Relaxed crystal structures

WMn2P12 (C2/c), relaxed in r2SCAN:
{"group": "C2/c", "cell": {"a": 15.977, "b": 5.715, "c": 10.559, "beta": 115.95}, "sites": [["W", "4e", 0, 0.1956, 0.25], ["Mn", "8f", 0.1805, 0.3091, 0.0458], ["P", "8f", 0.0331, 0.4557, 0.9261], ["P", "8f", 0.0617, 0.1405, 0.6669], ["P", "8f", 0.1162, 0.0527, 0.5037], ["P", "8f", 0.1528, 0.3248, 0.2412], ["P", "8f", 0.1782, 0.3239, 0.8365], ["P", "8f", 0.2272, 0.3231, 0.5752]]}

MoMn2P12 (C2/c), relaxed in r2SCAN:
{"group": "C2/c", "cell": {"a": 15.983, "b": 5.72, "c": 10.573, "beta": 115.96}, "sites": [["Mo", "4e", 0, 0.1951, 0.25], ["Mn", "8f", 0.1806, 0.3094, 0.0459], ["P", "8f", 0.0331, 0.4547, 0.9267], ["P", "8f", 0.0616, 0.1402, 0.6668], ["P", "8f", 0.1166, 0.052, 0.5047], ["P", "8f", 0.1532, 0.3252, 0.2412], ["P", "8f", 0.1781, 0.3239, 0.8365], ["P", "8f", 0.2271, 0.3227, 0.5752]]}

WTc2P12 (C2/c), relaxed in r2SCAN:
{"group": "C2/c", "cell": {"a": 16.361, "b": 5.854, "c": 10.769, "beta": 116.05}, "sites": [["W", "4e", 0, 0.1921, 0.25], ["Tc", "8f", 0.1806, 0.3069, 0.0483], ["P", "8f", 0.0299, 0.4598, 0.9242], ["P", "8f", 0.0601, 0.1453, 0.6651], ["P", "8f", 0.1151, 0.0627, 0.5034], ["P", "8f", 0.1494, 0.3249, 0.2458], ["P", "8f", 0.1737, 0.3272, 0.8292], ["P", "8f", 0.2295, 0.3154, 0.5769]]}

MoTc2P12 (C2/c), relaxed in r2SCAN:
{"group": "C2/c", "cell": {"a": 16.368, "b": 5.864, "c": 10.786, "beta": 116.07}, "sites": [["Mo", "4e", 0, 0.1913, 0.25], ["Tc", "8f", 0.1807, 0.3069, 0.0485], ["P", "8f", 0.0299, 0.4586, 0.9249], ["P", "8f", 0.0603, 0.146, 0.665], ["P", "8f", 0.1157, 0.0621, 0.5047], ["P", "8f", 0.1498, 0.3255, 0.2459], ["P", "8f", 0.1736, 0.3276, 0.8293], ["P", "8f", 0.2295, 0.3154, 0.5768]]}

WTc2As12 (C2/c), relaxed in r2SCAN:
{"group": "C2/c", "cell": {"a": 17.391, "b": 6.232, "c": 11.443, "beta": 115.57}, "sites": [["W", "4e", 0, 0.1958, 0.25], ["Tc", "8f", 0.1794, 0.3038, 0.0424], ["As", "8f", 0.0335, 0.4652, 0.9206], ["As", "8f", 0.0577, 0.1307, 0.6655], ["As", "8f", 0.1122, 0.0557, 0.4919], ["As", "8f", 0.1446, 0.3157, 0.2358], ["As", "8f", 0.1777, 0.3242, 0.8307], ["As", "8f", 0.2287, 0.3257, 0.5791]]}
